Relaxed structures from a DFT study of Er on Ta's site in Ta2O5 (C2/c)

They can include metastable forms and reference structures, such as a clean host or a free molecule. Learned potentials proposed many of the starting structures, and made any amorphous part.

A periodic cell (ErO50Ta19, charge -1, net moment 1 μB), relaxed in DD-RSH-CAM:
70
Lattice="6.4114 -7.3006 0.0282 -7.7548 -2.4335 5.341 -5.068 -7.3006 -5.3974" pbc="T T T"
Ta -0.819 -13.412 -4.127
O -5.667 -6.963 -4.054
Ta -3.612 -10.909 -3.993
Er -3.695 -6.224 -3.867
O -1.768 -10.062 -3.393
O -1.843 -14.93 -3.333
O 2.035 -11.756 -2.777
O -4.24 -9.413 -2.83
O -0.808 -12.4 -2.571
O -7.206 -9.974 -2.599
O -0.827 -7.544 -2.606
O -3.274 -11.751 -2.063
O 3.155 -9.37 -1.986
O -3.264 -6.995 -1.818
Ta -1.396 -10.928 -1.451
Ta -7.846 -8.511 -1.48
Ta -4.241 -13.278 -1.368
O -6.053 -12.75 -1.355
Ta -1.45 -6.074 -1.418
O 0.338 -10.219 -1.275
O -6.076 -7.851 -1.333
Ta 2.11 -6.073 -1.252
O 0.338 -5.424 -1.318
Ta 2.126 -10.916 -1.234
Ta -4.289 -8.533 -1.222
O -8.818 -11.877 -0.763
O -2.563 -14.3 -0.679
O -2.447 -9.404 -0.666
O 3.926 -6.958 -0.671
O -2.452 -4.522 -0.661
O -4.977 -14.893 -0.431
O 1.456 -2.708 -0.165
O -4.926 -10.021 -0.118
O 1.48 -7.573 -0.127
O -4.927 -5.117 -0.128
O -7.852 -14.37 0.081
O -1.485 -11.926 0.064
O -7.845 -9.471 0.062
O -1.432 -7.038 0.145
O -1.475 -2.188 0.087
O -10.239 -10.222 0.501
O -3.964 -12.516 0.65
O -3.956 -7.656 0.702
O 2.398 -5.167 0.653
O -3.938 -2.738 0.712
Ta -8.53 -10.958 1.189
Ta -2.111 -8.53 1.239
Ta -8.561 -6.089 1.241
Ta -2.129 -3.661 1.249
O -6.727 -11.622 1.295
O -6.755 -6.727 1.294
Ta -4.965 -10.983 1.441
O -0.332 -9.186 1.374
Ta 1.441 -8.508 1.444
Ta -4.972 -6.093 1.407
O -0.33 -4.267 1.371
O -3.123 -10.059 2.011
O -3.095 -5.208 1.99
O -9.451 -7.57 2.07
O -5.628 -9.48 2.543
O 0.815 -6.94 2.485
O -5.575 -4.628 2.534
O -8.529 -5.063 2.745
O -2.127 -7.575 2.793
O -4.614 -6.976 3.34
O -4.638 -2.084 3.329
Ta -2.778 -10.912 3.942
Ta -2.783 -6.112 3.929
O -0.983 -10.277 4.043
Ta -5.613 -3.63 4.086
